Relaxed surfaces of GaIn3P4 (P-4m2)

Miller indices refer to the conventional cell with roughly a = 4.1 Å, c = 11.5 Å. A slab's termination, or an adsorbate's site, needn't be the most stable one. Unless it was free, the lattice is the bulk crystal's, which may come from another functional.

A (100) slab (3 Ga, 9 In and 12 P atoms), relaxed in r2SCAN+rVV10 with the first 8 atoms held:
24
Lattice="4.0714 0 0 0 11.6084 0 0 0 24.5185" pbc="T T F"
Ga 0 0 11.241
P 2.036 4.298 11.241
In 0 5.804 11.241
P 2.036 10.332 11.241
P 0 1.276 13.277
In 2.036 2.792 13.277
P 0 7.311 13.277
In 2.036 8.816 13.277
P 2.036 4.112 6.886
P 2.036 10.256 6.977
In 0 5.4 7.541
Ga 0 11.268 7.667
In 2.036 2.851 9.116
In 2.036 8.845 9.126
P 0 7.32 9.168
P 0 1.341 9.289
Ga 0 0.014 15.324
P 2.036 4.356 15.316
P 2.036 10.335 15.317
In 0 5.876 15.425
In 2.036 2.418 16.896
In 2.036 8.447 16.977
P 0 1.093 17.432
P 0 7.163 17.642

A (114) slab (5 Ga, 15 In and 20 P atoms), relaxed in r2SCAN+rVV10:
40
Lattice="5.7578 0 0 0 16.3513 0 0 0 22.762" pbc="T T F"
P 4.381 4.089 6.934
P 4.402 8.315 6.977
P 4.218 16.167 7.076
P 4.499 12.443 7.337
In 3.136 2.014 7.621
In 3.182 6.203 7.579
In 3.186 10.359 7.759
Ga 3.166 14.268 7.889
In 5.6 4.14 9.192
In 5.633 8.314 9.236
In 5.61 16.287 9.228
P 1.272 2.048 9.296
P 1.315 6.217 9.266
P 1.318 14.206 9.325
Ga 5.665 12.279 9.4
P 1.351 10.374 9.476
P 4.232 0.017 11.403
In 2.741 2.093 11.381
P 4.232 4.169 11.358
In 2.776 6.255 11.351
P 4.248 8.345 11.403
Ga 2.805 10.269 11.381
P 4.248 12.192 11.359
In 2.776 14.283 11.411
P 1.351 10.163 13.286
P 1.318 6.331 13.437
Ga 5.665 8.258 13.362
P 1.272 2.139 13.466
In 5.61 4.251 13.534
In 5.633 12.224 13.526
P 1.315 14.321 13.496
In 5.6 0.046 13.57
Ga 3.166 6.27 14.873
In 3.186 10.179 15.003
In 3.136 2.172 15.141
In 3.182 14.335 15.183
P 4.499 8.094 15.425
P 4.218 4.37 15.686
P 4.381 0.097 15.828
P 4.402 12.223 15.785

A (110) slab (4 Ga, 12 In and 16 P atoms), relaxed in r2SCAN+rVV10:
32
Lattice="5.7578 0 0 0 11.6084 0 0 0 25.8557" pbc="T T F"
P 3.604 8.075 7.102
P 2.094 9.709 7.315
In 0.817 3.667 8.506
In 5.689 8.809 8.492
In 2.992 6.203 8.733
Ga 2.601 11.112 9.082
P 4.287 4.296 9.84
P 1.313 1.288 9.922
P 1.212 7.291 10.134
P 4.457 10.305 10.188
In 2.873 2.745 11.369
In 5.566 5.732 11.528
In 2.838 8.753 11.485
Ga 0.028 0.073 11.558
P 1.391 4.273 12.844
P 4.309 1.308 12.922
P 1.431 10.3 12.934
P 4.27 7.336 13.012
In 2.687 5.877 14.328
Ga 2.907 11.536 14.298
In 5.717 2.855 14.371
In 5.752 8.864 14.487
P 1.578 1.304 15.668
P 4.091 4.317 15.722
P 4.192 10.32 15.934
P 1.408 7.313 16.016
Ga 5.48 0.496 16.773
In 0.113 5.405 17.122
In 3.696 7.942 17.349
In 2.81 2.799 17.364
P 4.972 1.899 18.541
P 0.725 3.533 18.753
